Relaxed structures from a DFT study of interstitial H in amorphous In-Ga-Zn oxide (In:Ga:Zn = 3:1:2)

They can include metastable forms and reference structures, such as a clean host or a free molecule. Learned potentials proposed many of the starting structures, and made any amorphous part.

A periodic cell (Ga12HIn36O96Zn24, charge +1), relaxed in HSE06:
169
Lattice="12.8635 0 0 0 12.8635 0 0 0 12.8635" pbc="T T T"
Zn 3.287 5.844 0.065
In 9.918 7.761 0.078
O 10.162 9.744 0.239
Ga 12.025 9.971 0.187
In 3.676 12.268 0.199
O 6.455 1.437 0.312
Zn 4.151 8.789 0.253
In 12.685 4.515 0.414
O 12.158 7.955 0.356
O 6.101 8.817 0.356
O 10.875 3.288 0.542
O 1.343 3.194 0.672
O 4.369 4.122 0.71
O 2.996 10.3 0.791
O 3.494 1.29 0.994
O 1.33 6.06 1.11
Zn 8.311 1.374 1.194
In 6.34 6.818 1.232
O 4.207 7.069 1.239
In 6.883 10.644 1.219
O 7.878 3.486 1.306
In 9.58 4.748 1.431
O 8.468 12.035 1.413
O 8.504 6.814 1.499
O 0.121 0.617 1.64
O 5.261 11.901 1.593
Zn 11.564 1.973 1.785
H 1.769 5.567 1.838
O 0.048 10.416 1.765
Zn 1.817 1.812 1.93
O 11.533 5.441 2.045
In 5.428 1.046 2.108
Ga 1.806 10.135 2.196
In 12.59 7.304 2.281
Ga 4.394 4.283 2.517
O 9.896 1.12 2.556
O 7.727 9.44 2.675
O 5.999 5.326 2.836
O 10.64 8.182 2.8
Ga 8.82 7.98 2.944
O 1.791 8.458 2.968
Ga 9.252 12.257 3.011
O 2.926 5.181 3.139
In 3.463 7.206 3.208
O 4.873 2.704 3.284
In 12.673 12.156 3.296
O 7.173 1.415 3.363
In 7.29 3.52 3.354
O 1.824 11.522 3.443
O 12.04 2.874 3.496
O 9.411 4.021 3.505
O 10.776 11.473 3.642
O 2.076 2.12 3.774
O 5.167 7.802 4.093
Zn 10.958 9.568 4.09
In 11.437 4.917 4.208
O 0.146 6.582 4.155
O 8.053 11.84 4.35
In 10.237 2.147 4.394
O 8.027 7.321 4.425
Zn 7.47 9.963 4.527
Zn 1.684 5.322 4.645
Zn 3.72 1.926 4.704
Ga 0.579 2.287 4.766
In 6.386 6.188 4.926
O 12.546 0.611 4.951
Ga 2.63 11.564 5.09
O 4.01 12.787 5.081
Zn 7.438 0.612 5.165
O 6.708 4.126 5.235
In 1.17 8.275 5.204
O 12.56 9.68 5.167
O 9.374 9.634 5.295
O 0.407 4.164 5.385
O 2.75 6.852 5.362
O 10.406 6.175 5.566
O 2.831 9.755 5.578
O 9.353 0.884 5.75
Zn 9.588 11.641 5.764
O 10.709 3.436 5.985
In 4.539 8.599 5.954
O 6.255 9.713 5.98
In 9.029 7.822 6.233
O 4.31 2.455 6.508
O 1.238 2.013 6.629
O 5.267 6.701 6.686
O 1.79 11.921 6.715
O 7.939 6.087 6.79
Zn 11.73 6.7 6.79
O 6.577 0.864 6.975
In 6.302 3.119 6.959
Zn 11.841 9.832 6.956
In 0.051 0.173 7.114
In 4.506 0.219 7.067
In 9.483 4.768 7.096
O 0.602 7.327 7.057
O 11.185 11.668 7.147
Zn 3.322 6.343 7.228
In 12.47 3.545 7.263
Zn 9.854 1.7 7.518
O 10.665 8.322 7.53
O 8.422 11.469 7.458
O 8.42 3.069 7.76
In 2.697 2.815 7.931
O 3.431 8.389 7.929
In 6.822 10.166 7.867
In 2.464 10.324 7.914
O 4.516 11.148 7.912
O 11.747 1.707 8.011
O 11.39 5.189 8.032
In 6.625 6.481 8.315
O 7.821 8.395 8.284
O 3.217 4.816 8.375
O 0.42 9.768 8.451
Ga 9.942 11.683 8.55
Ga 7.499 0.162 8.558
O 3.57 1.031 8.747
O 6.196 4.297 8.679
Ga 0.301 7.947 8.749
O 0.9 3.587 8.917
O 9.296 0.476 9.025
O 0.324 12.641 9.345
O 9.169 6.066 9.437
In 9.712 8.324 9.446
O 6.62 11.574 9.356
Zn 7.577 3.107 9.559
O 1.626 7.124 9.74
O 10.405 10.447 9.804
O 6.776 1.313 9.865
Zn 4.591 4.719 9.946
Zn 1.648 5.104 9.883
O 5.296 6.576 9.882
Ga 4.793 11.175 9.877
In 12.786 1.967 9.967
O 11.753 7.534 9.966
In 3.777 7.96 9.975
O 2.845 10.926 9.967
Zn 12.417 10.895 9.993
Zn 2.151 0.008 10.151
Zn 4.833 1.398 10.184
O 11.061 3.36 10.174
In 11.147 5.415 10.161
O 5.255 9.448 10.38
O 1.979 1.865 10.76
O 4.863 3.065 11.107
In 8.167 5.823 11.226
O 8.174 3.632 11.291
O 2.962 4.972 11.3
O 8.52 8.071 11.263
O 4.769 12.505 11.254
O 0.031 5.454 11.43
Zn 6.927 9.267 11.373
O 0.222 9.661 11.465
Zn 6.917 0.179 11.627
In 10.063 2.393 11.625
In 0.606 7.51 11.604
Zn 2.046 10.26 11.675
O 12.053 1.436 11.807
O 2.764 8.275 11.805
O 7.486 11.093 12.022
O 8.956 0.779 12.181
In 2.981 2.962 12.225
O 1.701 12.239 12.182
O 10.016 5.787 12.296
O 6.543 5.63 12.427
In 9.517 11.618 12.4
O 11.622 11.707 12.391
In 6.347 3.506 12.603
Ga 0.067 0.108 12.668

A periodic cell (Ga12HIn36O96Zn24, charge +1), relaxed in r2SCAN:
169
Lattice="12.8635 0 0 0 12.8635 0 0 0 12.8635" pbc="T T T"
In 9.888 7.777 0.013
Zn 3.114 5.801 0.2
O 10.114 9.786 0.232
Ga 12.004 9.931 0.156
In 3.708 12.221 0.193
O 6.453 1.41 0.293
O 12.022 7.971 0.342
Zn 4.164 8.756 0.297
O 6.107 8.8 0.317
In 12.771 4.577 0.436
O 10.915 3.314 0.517
O 4.368 4.106 0.725
O 1.407 3.231 0.761
O 1.258 6.327 0.791
O 3.015 10.277 0.813
O 3.497 1.233 1.034
Zn 8.333 1.341 1.124
In 6.345 6.826 1.244
In 6.936 10.629 1.172
O 7.922 3.445 1.279
O 4.197 7.029 1.274
O 8.495 12.057 1.343
In 9.604 4.769 1.378
O 8.535 6.811 1.475
O 0.101 0.587 1.619
O 5.294 11.858 1.592
O 0.036 10.417 1.737
Zn 1.771 1.651 1.796
Zn 11.562 1.989 1.759
In 5.463 1.002 2.116
O 11.567 5.446 2.055
In 12.661 7.305 2.233
Ga 1.805 10.132 2.183
O 9.899 1.131 2.527
Ga 4.446 4.287 2.522
O 7.756 9.427 2.644
O 6.045 5.304 2.819
Ga 8.863 7.972 2.93
O 10.684 8.162 2.858
O 1.762 8.461 2.978
Ga 9.227 12.262 2.973
In 3.397 7.13 3.208
O 4.859 2.668 3.27
In 7.32 3.523 3.328
O 2.968 5.036 3.313
In 12.642 12.083 3.282
O 7.196 1.414 3.371
H 2.228 3.324 3.437
O 1.837 11.549 3.408
O 12.033 2.849 3.505
O 9.424 4.076 3.487
O 2.077 2.38 3.688
O 10.73 11.476 3.662
O 5.135 7.754 4.064
Zn 10.951 9.559 4.12
In 11.41 4.978 4.215
O 0.137 6.625 4.179
O 8.016 11.841 4.309
In 10.171 2.194 4.366
O 8.02 7.33 4.396
Zn 7.459 9.954 4.489
Zn 3.803 1.947 4.718
Ga 0.512 2.306 4.794
Zn 1.646 5.407 4.75
O 12.7 0.556 4.917
In 6.386 6.176 4.932
O 3.948 12.849 5.044
Ga 2.594 11.579 5.083
Zn 7.427 0.602 5.164
O 6.675 4.094 5.206
In 1.137 8.331 5.223
O 12.571 9.802 5.166
O 9.352 9.66 5.282
O 0.379 4.188 5.379
O 2.729 6.908 5.392
O 10.4 6.22 5.611
O 2.817 9.781 5.578
O 9.355 0.881 5.734
Zn 9.573 11.642 5.742
In 4.525 8.587 5.925
O 6.253 9.705 5.945
O 10.683 3.462 5.986
In 8.989 7.85 6.229
O 4.297 2.472 6.518
O 1.269 2.034 6.574
O 7.891 6.073 6.729
O 5.241 6.694 6.697
O 1.835 11.952 6.749
Zn 11.731 6.766 6.82
O 6.556 0.861 6.946
In 6.312 3.118 6.96
Zn 11.857 9.862 6.981
In 0.07 0.166 7.124
In 4.467 0.217 7.062
O 0.586 7.42 7.121
O 11.181 11.691 7.146
In 9.473 4.81 7.16
In 12.45 3.579 7.276
Zn 3.302 6.369 7.26
O 8.412 11.474 7.443
Zn 9.861 1.719 7.495
O 10.646 8.389 7.515
O 8.414 3.067 7.753
In 2.698 2.849 7.939
O 3.417 8.377 7.928
In 6.776 10.169 7.863
In 2.445 10.304 7.929
O 4.522 11.137 7.876
O 11.757 1.708 7.968
O 11.408 5.237 8.046
O 7.824 8.399 8.235
In 6.634 6.47 8.314
O 3.202 4.857 8.413
Ga 7.498 0.182 8.526
O 0.381 9.813 8.516
Ga 9.932 11.705 8.541
O 6.173 4.289 8.69
O 3.54 1.035 8.759
O 0.905 3.576 8.914
Ga 0.26 7.984 8.866
O 9.294 0.509 9.005
O 9.08 6.011 9.341
O 6.617 11.617 9.342
In 9.694 8.357 9.426
O 0.319 12.662 9.37
Zn 7.582 3.113 9.551
O 6.762 1.334 9.835
O 1.6 7.139 9.816
Zn 1.609 5.105 9.926
O 5.35 6.568 9.929
O 10.333 10.521 9.883
Ga 4.8 11.189 9.852
In 12.767 1.972 9.969
Zn 4.584 4.737 9.985
O 11.652 7.543 9.983
In 3.799 7.937 9.974
O 2.861 10.953 9.958
O 11.01 3.332 10.088
Zn 12.396 10.93 10.097
Zn 2.159 0.021 10.156
Zn 4.831 1.407 10.168
In 11.107 5.416 10.18
O 5.322 9.44 10.213
O 1.959 1.863 10.804
O 4.86 3.062 11.106
In 8.102 5.823 11.17
O 8.483 8.062 11.214
O 4.787 12.507 11.245
O 8.162 3.624 11.285
O 2.965 4.997 11.327
O 0.016 5.361 11.348
Zn 6.9 9.256 11.32
O 0.261 9.578 11.479
Zn 6.905 0.169 11.583
In 10.053 2.412 11.61
Zn 2.059 10.239 11.65
O 12.047 1.444 11.831
In 0.724 7.403 11.799
O 2.859 8.35 11.789
O 7.462 11.078 11.96
O 8.947 0.761 12.1
In 2.994 2.981 12.229
O 9.983 5.778 12.216
In 9.525 11.592 12.222
O 11.674 11.655 12.229
O 1.717 12.218 12.181
O 6.538 5.616 12.448
Ga 0.069 0.079 12.624
In 6.349 3.494 12.608

A periodic cell (Ga12HIn36O96Zn24, charge +1), relaxed in HSE06:
169
Lattice="12.8635 0 0 0 12.8635 0 0 0 12.8635" pbc="T T T"
In 9.877 7.786 0.029
Zn 3.095 5.797 0.206
O 10.111 9.784 0.248
Ga 11.999 9.936 0.165
In 3.701 12.225 0.189
O 6.46 1.439 0.294
O 12.013 7.976 0.343
Zn 4.154 8.754 0.304
O 6.104 8.804 0.335
In 12.768 4.585 0.419
O 10.922 3.318 0.518
O 1.41 3.254 0.736
O 4.375 4.103 0.72
O 1.235 6.336 0.771
O 3.022 10.289 0.826
O 3.493 1.232 1.018
Zn 8.328 1.373 1.152
In 6.337 6.814 1.222
In 6.915 10.633 1.192
O 7.919 3.479 1.282
O 4.198 7.023 1.28
In 9.612 4.774 1.378
O 8.475 12.059 1.382
O 8.514 6.824 1.479
O 0.109 0.598 1.615
O 5.296 11.888 1.579
O 0.048 10.418 1.737
Zn 1.774 1.683 1.782
Zn 11.563 1.993 1.767
In 5.458 1.027 2.092
O 11.57 5.434 2.052
In 12.645 7.294 2.222
Ga 1.809 10.123 2.192
O 9.899 1.135 2.538
Ga 4.449 4.285 2.514
O 7.734 9.438 2.659
O 6.04 5.307 2.816
O 10.661 8.155 2.849
Ga 8.84 7.982 2.933
O 1.776 8.452 2.978
Ga 9.241 12.269 2.991
In 3.402 7.128 3.213
O 4.835 2.66 3.258
In 7.326 3.546 3.327
O 2.976 5.042 3.303
In 12.655 12.097 3.267
O 7.184 1.446 3.363
H 2.236 3.328 3.449
O 1.828 11.528 3.428
O 12.028 2.852 3.513
O 9.426 4.071 3.482
O 10.753 11.476 3.64
O 2.071 2.389 3.687
O 5.12 7.748 4.085
Zn 10.951 9.557 4.108
In 11.422 4.973 4.208
O 0.137 6.616 4.153
O 8.033 11.852 4.322
In 10.172 2.205 4.362
O 8.012 7.327 4.403
Zn 7.457 9.969 4.508
Zn 3.799 1.933 4.718
Zn 1.639 5.403 4.73
Ga 0.511 2.307 4.795
O 12.715 0.555 4.906
In 6.38 6.186 4.931
Ga 2.582 11.565 5.101
O 3.924 12.843 5.081
Zn 7.44 0.62 5.156
O 6.678 4.112 5.202
In 1.14 8.309 5.225
O 12.561 9.742 5.173
O 9.348 9.646 5.275
O 0.375 4.184 5.383
O 2.723 6.894 5.393
O 10.405 6.196 5.595
O 2.817 9.768 5.585
O 9.364 0.892 5.717
Zn 9.579 11.636 5.745
In 4.522 8.593 5.931
O 10.689 3.447 5.984
O 6.234 9.72 5.961
In 9.004 7.834 6.216
O 4.307 2.48 6.512
O 1.267 2.034 6.572
O 7.911 6.077 6.748
O 5.255 6.708 6.693
O 1.789 11.917 6.747
Zn 11.715 6.747 6.836
O 6.558 0.874 6.947
In 6.311 3.134 6.951
Zn 11.86 9.846 6.985
In 0.063 0.165 7.119
In 4.485 0.228 7.073
In 9.474 4.792 7.124
O 0.579 7.394 7.113
O 11.185 11.684 7.133
In 12.451 3.568 7.276
Zn 3.318 6.373 7.265
O 8.414 11.471 7.436
Zn 9.862 1.714 7.488
O 10.634 8.365 7.503
O 8.412 3.071 7.74
In 2.697 2.847 7.921
O 3.421 8.387 7.939
In 6.803 10.163 7.859
In 2.45 10.309 7.935
O 4.502 11.162 7.886
O 11.764 1.705 7.967
O 11.386 5.203 8.036
O 7.823 8.394 8.241
In 6.635 6.477 8.307
O 3.2 4.839 8.397
Ga 7.497 0.177 8.524
O 0.401 9.788 8.503
Ga 9.934 11.693 8.529
O 3.551 1.059 8.747
O 6.184 4.295 8.674
O 0.907 3.563 8.906
Ga 0.28 7.965 8.852
O 9.292 0.493 8.986
O 6.614 11.604 9.321
O 9.103 6.024 9.377
In 9.703 8.338 9.42
O 0.314 12.658 9.366
Zn 7.578 3.111 9.546
O 6.771 1.322 9.842
O 1.605 7.136 9.825
O 10.373 10.475 9.811
Ga 4.799 11.187 9.85
Zn 1.611 5.099 9.926
O 5.326 6.575 9.89
In 12.775 1.966 9.967
Zn 4.579 4.741 9.97
O 11.665 7.525 9.953
In 3.806 7.958 9.98
O 2.858 10.949 9.96
O 11.025 3.33 10.11
Zn 12.394 10.898 10.061
Zn 2.149 0.015 10.159
Zn 4.834 1.406 10.173
In 11.109 5.409 10.163
O 5.319 9.45 10.246
O 1.961 1.855 10.81
O 4.867 3.068 11.103
In 8.135 5.821 11.189
O 8.501 8.068 11.22
O 4.779 12.504 11.243
O 8.17 3.627 11.28
O 2.959 4.985 11.33
O -0.001 5.371 11.344
Zn 6.914 9.27 11.342
O 0.246 9.583 11.487
Zn 6.913 0.179 11.597
In 10.07 2.415 11.621
Zn 2.05 10.235 11.651
O 12.052 1.435 11.817
In 0.703 7.408 11.788
O 2.856 8.353 11.785
O 7.476 11.095 11.993
O 8.967 0.781 12.143
In 2.998 2.987 12.213
O 1.71 12.211 12.188
O 9.984 5.788 12.251
In 9.516 11.622 12.337
O 11.646 11.663 12.28
O 6.548 5.622 12.427
Ga 0.064 0.074 12.622
In 6.355 3.508 12.596

A periodic cell (Ga12HIn36O96Zn24, charge -1), relaxed in r2SCAN:
169
Lattice="12.8635 0 0 0 12.8635 0 0 0 12.8635" pbc="T T T"
Zn 3.167 5.822 0.129
In 9.937 7.769 0.091
O 10.122 9.788 0.21
Ga 12.011 9.94 0.191
In 3.671 12.23 0.219
O 6.454 1.403 0.273
Zn 4.132 8.777 0.32
O 6.092 8.833 0.265
In 12.758 4.598 0.365
O 12.063 7.986 0.398
O 10.926 3.326 0.495
O 1.279 6.361 0.584
O 1.438 3.332 0.823
O 4.41 4.101 0.778
O 2.994 10.283 0.853
O 3.471 1.265 1.012
Zn 8.334 1.32 1.129
In 6.345 6.855 1.227
O 4.206 7.054 1.219
In 6.914 10.643 1.154
O 7.97 3.394 1.251
O 8.497 12.042 1.333
In 9.598 4.763 1.368
O 8.534 6.805 1.466
O 0.132 0.624 1.636
O 5.282 11.884 1.583
Zn 11.581 2.014 1.751
O 0.046 10.44 1.757
Zn 1.812 1.788 1.948
O 11.563 5.465 2.014
In 5.441 1.043 2.097
Ga 1.793 10.076 2.225
In 12.811 7.19 2.259
O 9.938 1.099 2.53
H 1.74 4.647 2.48
Ga 4.485 4.399 2.619
O 7.672 9.393 2.624
O 6.265 5.307 2.77
O 10.628 8.171 2.777
Ga 8.829 7.971 2.933
O 1.539 5.448 2.993
O 1.785 8.378 2.982
Ga 9.232 12.241 2.966
In 3.364 6.763 3.187
O 7.228 1.373 3.322
O 4.933 2.712 3.27
In 7.369 3.482 3.324
In 12.642 12.125 3.302
O 1.815 11.517 3.434
O 12.044 2.9 3.474
O 9.468 4.019 3.47
O 10.737 11.443 3.626
O 2.067 2.191 3.782
O 5.049 7.679 4.024
Zn 10.983 9.518 4.066
In 11.332 4.975 4.163
O 8.001 11.798 4.283
In 10.304 2.07 4.407
O 12.688 6.841 4.374
O 7.976 7.383 4.42
Zn 7.451 9.914 4.49
Zn 3.741 1.992 4.66
Ga 0.553 2.333 4.763
O 12.476 0.651 4.931
Zn 1.331 5.523 4.934
In 6.366 6.149 4.877
O 4.005 12.828 5.03
Zn 7.418 0.579 5.124
O 12.57 9.871 5.15
Ga 2.632 11.6 5.069
O 6.722 4.079 5.204
In 1.145 8.396 5.188
O 9.378 9.631 5.264
O 0.189 4.178 5.449
O 2.658 6.827 5.37
O 10.292 6.127 5.624
O 2.823 9.791 5.572
O 9.328 0.803 5.731
Zn 9.546 11.593 5.74
In 4.512 8.556 5.853
O 6.249 9.662 5.959
O 10.568 3.311 6.099
In 8.961 7.842 6.25
O 4.279 2.466 6.494
O 1.205 2.035 6.598
O 7.847 6.072 6.743
O 5.207 6.67 6.663
Zn 11.726 6.738 6.693
O 1.804 11.967 6.707
O 6.553 0.859 6.92
In 6.289 3.12 6.945
In 4.463 0.246 7.042
Zn 11.833 9.843 6.952
In 0.03 0.163 7.108
O 0.564 7.424 7.08
In 9.425 4.79 7.166
Zn 3.281 6.355 7.23
O 11.163 11.666 7.157
In 12.372 3.515 7.33
O 8.387 11.421 7.447
Zn 9.824 1.724 7.467
O 10.647 8.359 7.509
O 8.353 3.059 7.786
In 2.671 2.848 7.905
O 3.402 8.381 7.883
In 6.724 10.14 7.897
In 2.435 10.319 7.896
O 4.5 11.164 7.857
O 11.722 1.643 8.039
O 11.393 5.245 8.014
O 7.821 8.388 8.248
In 6.578 6.47 8.298
O 3.166 4.851 8.392
Ga 7.473 0.193 8.504
O 0.378 9.806 8.49
Ga 9.902 11.694 8.534
O 6.12 4.289 8.683
O 3.526 1.046 8.754
Ga 0.25 7.969 8.815
O 0.891 3.544 8.928
O 9.261 0.5 8.981
O 9.092 6.014 9.345
O 6.589 11.648 9.327
In 9.699 8.35 9.435
O 0.338 12.639 9.375
Zn 7.523 3.126 9.573
O 6.735 1.336 9.829
O 1.598 7.143 9.783
Ga 4.783 11.204 9.835
Zn 1.602 5.093 9.919
O 5.307 6.572 9.913
In 3.792 7.974 9.93
O 10.331 10.53 9.889
O 2.856 10.945 9.934
In 12.778 1.944 9.992
Zn 4.558 4.725 9.982
O 11.672 7.552 9.983
O 11.003 3.317 10.075
In 11.092 5.407 10.136
O 5.383 9.445 10.082
Zn 12.398 10.926 10.081
Zn 2.166 0.023 10.164
Zn 4.802 1.408 10.183
O 1.965 1.849 10.861
O 4.872 3.057 11.122
In 8.125 5.846 11.183
O 8.508 8.071 11.234
O 4.753 12.495 11.25
O 8.163 3.638 11.283
O 2.975 4.956 11.3
O 12.86 5.339 11.271
Zn 6.906 9.259 11.3
O 0.234 9.601 11.474
Zn 6.898 0.176 11.571
In 10.042 2.42 11.606
Zn 2.044 10.251 11.642
In 0.664 7.435 11.725
O 2.885 8.425 11.733
O 12.053 1.448 11.852
O 7.462 11.09 11.937
O 8.953 0.757 12.089
O 10.007 5.787 12.216
In 9.533 11.59 12.211
O 1.709 12.201 12.175
In 3.024 2.966 12.289
O 11.677 11.673 12.279
O 6.541 5.631 12.428
In 6.349 3.51 12.638
Ga 0.082 0.091 12.669

A periodic cell (Ga12HIn36O96Zn24, charge -1), relaxed in HSE06:
169
Lattice="12.8635 0 0 0 12.8635 0 0 0 12.8635" pbc="T T T"
Zn 3.18 5.798 0.121
O 10.168 9.783 0.174
Ga 12.04 9.961 0.184
In 3.666 12.243 0.21
O 6.469 1.429 0.274
In 12.736 4.568 0.319
In 9.994 7.781 0.348
Zn 4.12 8.779 0.319
O 6.079 8.844 0.265
O 10.924 3.314 0.503
O 1.287 6.324 0.508
O 12.141 8.014 0.455
O 1.438 3.345 0.796
O 4.424 4.096 0.772
O 3.005 10.302 0.857
O 3.469 1.274 0.989
Zn 8.331 1.346 1.16
In 6.304 6.826 1.187
O 4.198 7.055 1.218
In 6.87 10.649 1.169
O 7.96 3.424 1.263
In 9.602 4.756 1.383
O 8.48 12.014 1.369
O 8.424 6.793 1.517
O 0.139 0.63 1.633
O 5.274 11.929 1.571
O 0.077 10.466 1.748
Zn 11.58 2.001 1.76
Zn 1.815 1.812 1.937
O 11.582 5.467 1.993
In 5.438 1.08 2.07
In 0.117 7.1 2.199
Ga 1.808 10.074 2.229
H 1.73 4.654 2.417
O 9.928 1.096 2.536
Ga 4.469 4.396 2.618
O 10.428 8.198 2.657
O 7.523 9.406 2.68
O 6.244 5.307 2.787
O 1.531 5.437 2.948
Ga 8.659 7.978 2.978
O 1.833 8.367 2.967
Ga 9.246 12.237 2.98
In 3.413 6.738 3.215
O 7.218 1.413 3.319
O 4.909 2.705 3.264
In 7.356 3.515 3.326
In 12.652 12.119 3.285
O 12.026 2.895 3.478
O 9.468 4.027 3.472
O 1.81 11.495 3.455
O 10.755 11.425 3.596
O 2.058 2.209 3.775
Zn 10.947 9.471 3.99
In 11.351 5.001 4.124
O 5.032 7.695 4.078
O 12.69 6.846 4.29
O 8.018 11.816 4.298
In 10.28 2.097 4.389
O 7.919 7.374 4.5
Zn 7.414 9.96 4.544
Zn 3.727 1.982 4.664
Ga 0.542 2.325 4.751
O 12.51 0.63 4.914
Zn 1.323 5.509 4.892
In 6.321 6.145 4.892
Zn 7.438 0.603 5.119
O 12.521 9.779 5.116
Ga 2.62 11.586 5.088
O 3.978 12.825 5.064
O 6.738 4.094 5.222
In 1.139 8.369 5.17
O 9.362 9.602 5.241
O 0.173 4.179 5.432
O 2.64 6.8 5.372
O 10.298 6.118 5.585
O 2.806 9.774 5.58
O 9.345 0.809 5.707
Zn 9.556 11.575 5.735
In 4.507 8.575 5.889
O 6.218 9.695 6.018
O 10.576 3.278 6.095
In 8.952 7.844 6.283
O 4.291 2.472 6.492
O 1.202 2.044 6.585
O 5.221 6.682 6.682
Zn 11.685 6.728 6.723
O 1.759 11.938 6.701
O 7.883 6.068 6.811
O 6.561 0.877 6.924
Zn 11.822 9.815 6.931
In 4.487 0.256 7.048
In 6.29 3.131 6.955
In 0.02 0.161 7.093
In 9.426 4.752 7.08
O 0.541 7.397 7.053
O 11.168 11.652 7.134
Zn 3.296 6.346 7.229
In 12.38 3.503 7.31
O 8.389 11.404 7.44
Zn 9.832 1.713 7.455
O 10.625 8.338 7.525
O 8.357 3.061 7.779
In 2.669 2.839 7.891
O 3.394 8.394 7.889
In 6.75 10.128 7.94
In 2.433 10.332 7.899
O 4.467 11.194 7.867
O 11.737 1.641 8.03
O 11.354 5.2 7.985
In 6.582 6.471 8.319
O 7.828 8.379 8.277
O 3.167 4.825 8.371
Ga 7.481 0.206 8.504
O 0.396 9.783 8.457
Ga 9.904 11.67 8.513
O 3.548 1.07 8.742
O 6.135 4.292 8.684
Ga 0.286 7.954 8.787
O 0.887 3.537 8.91
O 9.272 0.477 8.956
O 6.576 11.672 9.304
O 0.338 12.637 9.363
O 9.151 6.058 9.45
In 9.72 8.33 9.49
Zn 7.55 3.157 9.583
O 6.769 1.347 9.842
O 1.613 7.135 9.781
O 10.372 10.49 9.824
Ga 4.778 11.213 9.827
Zn 1.613 5.082 9.911
O 5.269 6.58 9.877
In 3.804 8.008 9.925
O 2.854 10.942 9.933
In 12.785 1.939 9.979
Zn 4.557 4.725 9.974
O 11.722 7.532 9.958
Zn 12.397 10.899 10.033
O 11.016 3.31 10.093
In 11.103 5.393 10.092
O 5.409 9.463 10.066
Zn 2.161 0.022 10.164
Zn 4.828 1.411 10.179
O 1.97 1.851 10.85
O 4.886 3.055 11.126
O 4.745 12.497 11.244
O 8.203 3.667 11.296
O 2.977 4.926 11.29
O 12.834 5.331 11.25
In 8.207 5.903 11.283
O 8.536 8.093 11.29
Zn 6.933 9.263 11.322
O 0.229 9.607 11.463
Zn 6.92 0.187 11.581
In 10.058 2.418 11.615
Zn 2.04 10.252 11.639
In 0.624 7.433 11.689
O 2.894 8.441 11.714
O 12.075 1.46 11.839
O 7.474 11.112 11.965
O 8.982 0.769 12.139
O 1.71 12.205 12.176
In 3.032 2.96 12.273
In 9.529 11.605 12.314
O 11.664 11.698 12.314
O 6.535 5.633 12.387
O 10.03 5.842 12.362
In 6.366 3.525 12.619
Ga 0.085 0.098 12.663
